Relaxed surfaces of Fe3Ir13 (Amm2)

Miller indices refer to the conventional cell with roughly a = 7.7 Å, b = 7.7 Å, c = 7.7 Å. A slab's termination, or an adsorbate's site, needn't be the most stable one. Unless it was free, the lattice is the bulk crystal's, which may come from another functional.

A (001) slab (12 Fe and 52 Ir atoms, net moment 1.6 μB), relaxed in r2SCAN with the first 32 atoms held:
64
Lattice="7.5689 0 0 0 7.6545 0 0 0 27.7875" pbc="T T F"
Ir 3.784 0 10.999
Ir 1.876 1.908 11.004
Ir 5.693 1.908 11.004
Ir 0 3.827 11.029
Ir 3.784 3.827 11.024
Ir 1.876 5.747 11.004
Ir 5.693 5.747 11.004
Fe 0 0 11.056
Ir 1.926 0 12.949
Ir 5.643 0 12.949
Ir 0 1.906 12.924
Fe 3.784 1.928 12.904
Ir 1.911 3.827 12.933
Ir 5.658 3.827 12.933
Ir 0 5.749 12.924
Fe 3.784 5.726 12.904
Ir 0 0 14.839
Ir 1.909 1.908 14.843
Ir 5.66 1.908 14.843
Ir 1.909 5.747 14.843
Ir 5.66 5.747 14.843
Fe 3.784 0 14.896
Ir 0 3.827 14.863
Ir 3.784 3.827 14.869
Fe 0 1.928 16.743
Fe 0 5.726 16.743
Ir 1.859 0 16.788
Ir 5.71 0 16.788
Ir 3.784 1.906 16.763
Ir 1.874 3.827 16.772
Ir 5.695 3.827 16.772
Ir 3.784 5.749 16.763
Fe 3.784 0 7.236
Ir 0 0 7.292
Ir 1.818 1.914 7.268
Ir 5.751 1.914 7.268
Ir 0 3.827 7.274
Ir 3.784 3.827 7.257
Ir 1.818 5.741 7.268
Ir 5.751 5.741 7.268
Ir 3.784 1.892 9.023
Ir 3.784 5.762 9.023
Ir 1.888 0 9.091
Ir 5.68 0 9.091
Fe 0 1.925 9.091
Ir 1.889 3.827 9.082
Ir 5.68 3.827 9.082
Fe 0 5.729 9.091
Fe 0 0 18.696
Ir 3.784 0 18.724
Ir 1.896 1.917 18.708
Ir 5.673 1.917 18.708
Ir 0 3.827 18.719
Ir 3.784 3.827 18.743
Ir 1.896 5.738 18.708
Ir 5.673 5.738 18.708
Ir 1.814 0 20.503
Ir 5.755 0 20.503
Ir 0 1.885 20.512
Ir 0 5.77 20.512
Fe 3.784 1.918 20.563
Ir 1.895 3.827 20.555
Ir 5.674 3.827 20.555
Fe 3.784 5.736 20.563

A (010) slab (12 Fe and 52 Ir atoms, net moment 0.1 μB), relaxed in r2SCAN with the first 32 atoms held:
64
Lattice="7.6545 0 0 0 7.6789 0 0 0 27.599" pbc="T T F"
Fe 0 0.03 10.944
Ir 3.827 0.002 10.944
Ir 1.906 1.897 10.944
Ir 5.749 1.897 10.944
Ir 0 3.812 10.944
Ir 3.827 3.837 10.944
Fe 1.928 5.717 10.944
Fe 5.726 5.717 10.944
Ir 3.827 5.746 12.818
Ir 0 5.761 12.803
Ir 1.908 7.656 12.82
Ir 5.747 7.656 12.82
Ir 0 1.922 12.87
Ir 3.827 1.906 12.855
Ir 1.908 3.817 12.853
Ir 5.747 3.817 12.853
Fe 1.928 1.877 14.729
Fe 5.726 1.877 14.729
Ir 3.827 3.842 14.729
Fe 0 3.869 14.729
Ir 1.906 5.737 14.729
Ir 5.749 5.737 14.729
Ir 0 7.652 14.729
Ir 3.827 7.676 14.729
Ir 0 1.922 16.588
Ir 3.827 1.906 16.603
Ir 1.908 3.817 16.605
Ir 5.747 3.817 16.605
Ir 3.827 5.746 16.64
Ir 1.908 7.656 16.637
Ir 5.747 7.656 16.637
Ir 0 5.761 16.655
Fe 2 1.774 7.195
Fe 5.654 1.774 7.195
Ir 3.827 3.876 7.204
Ir 1.911 5.764 7.246
Ir 5.743 5.764 7.246
Ir 0 7.627 7.231
Ir 3.827 7.629 7.226
Fe 0 4.039 7.252
Ir 0 1.942 8.938
Ir 3.827 1.907 9.002
Ir 1.906 3.804 8.982
Ir 5.748 3.804 8.982
Ir 3.827 5.732 9.084
Ir 0 5.771 9.116
Ir 1.89 7.674 9.069
Ir 5.765 7.674 9.069
Fe 0 0.023 18.49
Ir 3.827 0.008 18.548
Ir 0 3.803 18.527
Ir 3.827 3.835 18.544
Fe 1.934 5.721 18.508
Fe 5.721 5.721 18.508
Ir 1.906 1.894 18.558
Ir 5.748 1.894 18.558
Ir 0 5.802 20.238
Ir 0 1.871 20.334
Ir 1.918 3.879 20.324
Ir 5.737 3.879 20.324
Ir 3.827 5.748 20.314
Ir 1.863 7.59 20.288
Ir 5.791 7.59 20.288
Ir 3.827 1.909 20.355

A (100) slab (12 Fe and 52 Ir atoms), relaxed in r2SCAN with the first 32 atoms held:
64
Lattice="7.5689 0 0 0 7.6789 0 0 0 27.7298" pbc="T T F"
Ir 3.784 0.027 10.987
Ir 1.859 1.917 10.987
Ir 5.71 1.917 10.987
Fe 3.784 3.81 10.987
Ir 0 3.867 10.987
Ir 1.926 5.757 10.987
Ir 5.643 5.757 10.987
Fe 0 7.649 10.987
Ir 1.876 0.023 12.895
Ir 5.693 0.023 12.895
Ir 3.784 1.942 12.893
Fe 0 1.962 12.915
Ir 1.909 3.862 12.895
Ir 5.66 3.862 12.895
Ir 0 5.782 12.893
Fe 3.784 5.802 12.915
Ir 3.784 0.003 14.814
Ir 1.874 1.933 14.814
Ir 5.695 1.933 14.814
Ir 0 3.842 14.814
Ir 3.784 3.837 14.814
Ir 1.911 5.773 14.814
Ir 5.658 5.773 14.814
Ir 0 7.676 14.814
Ir 1.876 0.023 16.734
Ir 5.693 0.023 16.734
Ir 3.784 1.942 16.736
Fe 0 1.962 16.714
Ir 1.909 3.862 16.734
Ir 5.66 3.862 16.734
Ir 0 5.782 16.736
Fe 3.784 5.802 16.714
Ir 0 0.045 7.234
Ir 1.829 1.935 7.241
Ir 5.739 1.935 7.241
Ir 0 3.807 7.249
Ir 3.784 3.884 7.234
Ir 1.955 5.775 7.241
Ir 5.614 5.775 7.241
Ir 3.784 7.646 7.249
Fe 0 1.946 9.04
Ir 3.784 1.938 9.005
Ir 0 5.778 9.005
Fe 3.784 5.785 9.04
Ir 1.868 0.012 9.072
Ir 5.7 0.012 9.072
Ir 1.916 3.852 9.072
Ir 5.653 3.852 9.072
Ir 1.859 1.919 18.649
Ir 5.71 1.919 18.649
Fe 3.784 3.792 18.622
Ir 1.926 5.758 18.649
Ir 5.643 5.758 18.649
Fe 0 7.632 18.622
Ir 3.784 0.018 18.742
Ir 0 3.857 18.742
Ir 1.766 0.04 20.472
Ir 5.802 0.04 20.472
Fe 0 1.935 20.479
Ir 3.784 1.966 20.454
Ir 2.018 3.879 20.472
Ir 5.551 3.879 20.472
Ir 0 5.805 20.454
Fe 3.784 5.775 20.479

A (101) slab (12 Fe and 52 Ir atoms, net moment 1.8 μB), relaxed in r2SCAN with the first 32 atoms held:
64
Lattice="7.5689 0 0 0 10.8423 0 0 0 23.8482" pbc="T T F"
Ir 1.876 1.363 9.871
Ir 5.693 1.363 9.871
Ir 1.874 4.071 9.881
Ir 5.695 4.071 9.881
Ir 1.909 6.793 9.879
Ir 5.66 6.793 9.879
Ir 1.926 9.481 9.893
Ir 5.643 9.481 9.893
Ir 0 0.002 11.225
Fe 3.784 0.032 11.227
Ir 0 2.7 11.248
Ir 3.784 2.704 11.244
Fe 0 5.432 11.206
Ir 3.784 5.434 11.236
Ir 0 8.142 11.227
Fe 3.784 8.102 11.267
Ir 1.911 1.352 12.592
Ir 5.658 1.352 12.592
Ir 1.876 4.073 12.59
Ir 5.693 4.073 12.59
Ir 1.859 6.762 12.603
Ir 5.71 6.762 12.603
Ir 1.909 9.486 12.581
Ir 5.66 9.486 12.581
Ir 0 2.715 13.947
Fe 3.784 2.713 13.917
Ir 3.784 5.423 13.938
Ir 3.784 8.125 13.935
Fe 0 8.155 13.937
Fe 0 5.383 13.978
Ir 0 10.827 13.955
Ir 3.784 10.823 13.959
Ir 1.807 1.35 7.299
Ir 5.762 1.35 7.299
Ir 1.859 4.035 7.269
Ir 5.71 4.035 7.269
Ir 1.914 6.814 7.274
Ir 5.655 6.814 7.274
Ir 1.876 9.487 7.292
Ir 5.693 9.487 7.292
Ir 3.784 5.399 8.431
Fe 3.784 8.141 8.428
Ir 3.784 0.014 8.454
Fe 0 2.745 8.458
Ir 3.784 2.695 8.456
Ir 0 5.42 8.463
Ir 0 8.118 8.454
Fe 0 10.799 8.463
Ir 1.889 1.342 15.375
Ir 5.68 1.342 15.375
Ir 1.951 4.03 15.405
Ir 5.618 4.03 15.405
Ir 1.874 6.764 15.365
Ir 5.694 6.764 15.365
Ir 1.847 9.475 15.409
Ir 5.721 9.475 15.409
Fe 0 0.014 16.517
Fe 3.784 2.61 16.467
Ir 0 2.753 16.532
Ir 0 5.408 16.489
Fe 3.784 5.519 16.477
Ir 0 8.074 16.517
Ir 3.784 10.816 16.535
Ir 3.784 8.158 16.566
